Relaxed point defects in ErBO3 (C2/c)

Each is one defect in a periodic cell, named by the atoms that it adds and removes. Nearby atoms may have rearranged, and its site needn't be the most stable one. Unless it was free, the lattice is the bulk crystal's, which may come from another functional.

One interstitial H atom (B18Er18HO54, charge +1), loosely relaxed in r2SCAN:
91
Lattice="-3.6709 0 8.7403 11.2071 0 -0.0025 5.6036 9.7207 -0.0013" pbc="T T T"
Er 6.552 1.674 0.035
Er 4.621 4.831 0.017
Er 10.229 8.064 0.008
Er 13.987 8.11 0.016
O 12.18 2.692 0.763
O 6.628 5.883 0.879
O 10.288 6.055 0.939
O 12.22 9.139 0.892
O 15.866 9.32 0.944
O 8.312 2.631 0.969
O 4.629 2.836 0.95
O 13.881 5.875 0.969
O 8.254 9.14 0.983
B 11.603 3.025 2.035
B 6.036 6.236 2.149
O 3.382 1.288 2.219
O 5.865 1.259 2.183
B 4.648 2.138 2.201
O 10.307 2.368 2.219
B 8.924 2.999 2.218
O 9.06 4.491 2.205
O 11.523 4.471 2.214
B 10.287 5.354 2.189
O 4.67 5.602 2.192
B 3.308 6.238 2.215
O 5.902 7.731 2.165
O 14.65 7.735 2.193
B 4.677 8.594 2.184
O 10.249 8.862 2.184
B 8.881 9.484 2.227
B 11.619 9.482 2.16
H 1.979 2.065 2.566
O 1.268 2.494 3.138
O 6.667 5.884 3.401
O 10.312 6.08 3.432
O 12.249 9.122 3.408
O 4.692 9.29 3.447
O 8.325 2.634 3.479
O 4.678 2.825 3.463
O 2.713 5.904 3.495
O 8.321 9.144 3.515
Er -0.936 1.526 4.388
Er 6.565 1.634 4.363
Er 4.722 4.844 4.371
Er 8.391 4.911 4.366
Er 12.145 4.993 4.416
Er 6.561 8.094 4.365
Er 10.307 8.074 4.356
Er 14 8.149 4.365
Er 2.908 1.639 4.55
O 10.442 3.792 5.2
O 8.424 0.432 5.29
O 4.799 0.623 5.294
O 0.875 0.676 5.35
O 2.769 3.67 5.313
O 6.459 3.852 5.323
O 8.417 6.911 5.301
O 4.793 7.089 5.255
O 12.038 7.092 5.349
O -1.538 1.992 6.528
B 9.833 3.488 6.492
O 8.469 4.131 6.523
O 4.053 5.241 6.534
B 4.198 6.741 6.527
B 8.435 7.623 6.55
O 9.676 8.474 6.534
B 4.218 0.23 6.572
B 1.468 0.26 6.601
O 2.852 0.876 6.626
B 8.431 1.136 6.551
O 7.211 2.003 6.565
B 7.088 3.504 6.573
B 2.822 4.381 6.569
O 1.605 5.259 6.597
B 1.475 6.755 6.613
O 2.834 7.383 6.553
O 7.204 8.493 6.559
O -0.741 3.848 7.735
O -2.748 0.421 7.793
O 4.848 0.583 7.803
O 2.856 3.66 7.813
O 6.49 3.871 7.833
O 8.449 6.926 7.804
O 4.83 7.089 7.778
O 0.866 0.598 7.868
O 0.879 7.107 7.875
Er -0.872 1.623 8.676
Er 6.554 1.576 8.725
Er 4.729 4.873 8.73
Er 8.487 4.934 8.695
Er 2.877 8.154 8.737

One interstitial H atom (B18Er18HO54, charge -1), loosely relaxed in r2SCAN:
91
Lattice="-3.6709 0 8.7403 11.2071 0 -0.0025 5.6036 9.7207 -0.0013" pbc="T T T"
Er 4.618 4.806 0.01
Er 8.387 4.826 0.038
Er 10.231 8.047 0.002
Er 14.01 8.118 0.001
Er 10.256 1.599 0.117
O 12.197 2.585 0.84
O 4.672 2.798 0.929
O 6.619 5.868 0.873
O 13.89 5.938 0.942
O 10.275 6.046 0.93
O 12.227 9.107 0.878
O 15.892 9.269 0.921
O 8.119 2.745 0.959
O 8.277 9.098 0.971
B 1.239 3.23 2.13
H 2.41 3.648 2.096
B 6.033 6.218 2.148
O 3.445 1.229 2.201
O 5.898 1.222 2.174
B 4.677 2.095 2.187
O 9.971 2.092 2.197
B 8.828 2.911 2.225
O 9.129 4.445 2.204
O 11.636 4.55 2.16
B 10.333 5.31 2.179
O 4.659 5.595 2.183
B 3.299 6.251 2.214
O 5.919 7.71 2.165
O 14.659 7.745 2.203
B 4.693 8.581 2.186
O 10.271 8.814 2.183
B 8.91 9.458 2.214
B 11.637 9.454 2.155
O 1.036 2.582 3.416
O 4.699 2.804 3.439
O 6.664 5.86 3.393
O 10.323 6.049 3.431
O 12.265 9.086 3.398
O 4.731 9.268 3.45
O 8.172 2.745 3.524
O 2.714 5.922 3.499
O 8.319 9.108 3.489
Er 10.339 1.613 4.271
Er 8.399 4.882 4.343
Er 6.543 1.623 4.395
Er 2.79 1.657 4.381
Er 4.708 4.807 4.365
Er 12.147 4.885 4.369
Er 6.554 8.105 4.371
Er 10.318 8.052 4.361
Er 14.013 8.16 4.371
O 10.397 3.853 5.246
O 8.397 0.425 5.297
O 0.85 0.601 5.323
O 4.789 0.587 5.263
O 2.818 3.671 5.291
O 8.43 6.903 5.295
O 4.806 7.063 5.256
O 12.044 7.095 5.342
O 6.399 3.851 5.379
B 4.204 0.25 6.542
B 8.439 1.137 6.549
O -1.539 2 6.523
B 9.797 3.486 6.511
O 8.432 4.127 6.54
B 4.205 6.721 6.529
O 2.84 7.366 6.548
B 8.442 7.611 6.546
O 9.673 8.471 6.545
B 1.465 0.246 6.575
O 2.833 0.883 6.555
O 7.21 1.996 6.587
B 7.063 3.484 6.604
B 2.827 4.371 6.55
O 1.602 5.242 6.568
O 4.06 5.23 6.555
B 1.473 6.734 6.586
O 7.208 8.47 6.563
O -2.723 0.413 7.799
O 0.864 0.586 7.846
O 4.828 0.612 7.789
O 2.817 3.647 7.782
O -0.774 3.847 7.767
O 8.452 6.898 7.793
O 4.831 7.097 7.77
O 6.49 3.843 7.884
O 0.888 7.084 7.858
Er -0.883 1.616 8.722
Er 2.858 1.658 8.729
Er 8.483 4.918 8.713
Er 2.883 8.148 8.725

One interstitial H atom (B18Er18HO54, atomic moments summing to 0.6 μB), loosely relaxed in r2SCAN:
91
Lattice="-3.6709 0 8.7403 11.2071 0 -0.0025 5.6036 9.7207 -0.0013" pbc="T T T"
Er 2.787 1.613 0.005
Er 10.227 1.576 -0.001
Er 4.627 4.808 0.006
Er 12.156 4.9 -0.002
Er 10.232 8.054 -0.001
O 12.209 2.615 0.878
O 4.682 2.804 0.929
O 6.626 5.878 0.875
O 10.254 6.06 0.935
O 12.234 9.106 0.875
O 15.865 9.301 0.926
O 8.267 2.631 0.965
O 13.878 5.905 0.961
O 8.282 9.11 0.968
B 6.037 6.233 2.148
B 11.646 9.455 2.15
O 3.458 1.24 2.201
O 5.917 1.229 2.166
B 4.696 2.096 2.183
O 10.255 2.341 2.179
B 8.898 2.988 2.212
B 11.618 2.97 2.153
H 2.774 3.764 2.225
O 9.037 4.485 2.201
O 11.493 4.469 2.168
B 10.269 5.345 2.183
O 4.667 5.605 2.18
B 3.305 6.25 2.215
O 5.907 7.729 2.162
O 14.653 7.741 2.197
B 4.678 8.596 2.182
O 10.278 8.822 2.181
B 8.917 9.463 2.214
O 1.037 2.605 3.405
O 4.727 2.804 3.438
O 6.664 5.871 3.396
O 10.297 6.057 3.433
O 12.273 9.099 3.399
O 4.701 9.304 3.433
O 8.31 2.641 3.488
O 2.712 5.911 3.493
O 8.318 9.119 3.486
Er -0.886 1.573 4.367
Er 6.557 1.612 4.37
Er 2.788 1.657 4.369
Er 4.719 4.816 4.359
Er 8.391 4.9 4.378
Er 12.161 4.866 4.36
Er 6.554 8.101 4.37
Er 10.321 8.054 4.36
Er 14.004 8.143 4.373
O 4.793 0.592 5.244
O 4.796 7.079 5.249
O 8.42 0.418 5.302
O 0.841 0.603 5.337
O 2.811 3.657 5.293
O 6.445 3.847 5.34
O 10.402 3.841 5.253
O 8.417 6.899 5.298
O 12.044 7.085 5.34
B 4.2 0.245 6.517
O 2.836 0.882 6.547
O -1.536 1.993 6.542
B 9.806 3.489 6.525
B 2.835 4.365 6.549
O 4.064 5.231 6.531
B 4.202 6.728 6.521
O 9.67 8.469 6.533
B 1.47 0.247 6.585
B 8.441 1.128 6.554
O 7.21 1.992 6.569
B 7.076 3.489 6.587
O 8.442 4.125 6.558
O 1.607 5.23 6.571
B 1.471 6.726 6.587
O 2.837 7.363 6.553
B 8.439 7.606 6.551
O 7.209 8.471 6.57
O -2.743 0.415 7.804
O 4.831 0.604 7.763
O 2.859 3.653 7.798
O -0.774 3.841 7.781
O 8.457 6.893 7.799
O 4.831 7.082 7.771
O 0.876 0.595 7.858
O 6.483 3.836 7.86
O 0.881 7.075 7.862
Er 2.877 1.65 8.728
Er 4.721 4.856 8.735
Er 2.885 8.143 8.73
Er 10.321 8.099 8.732
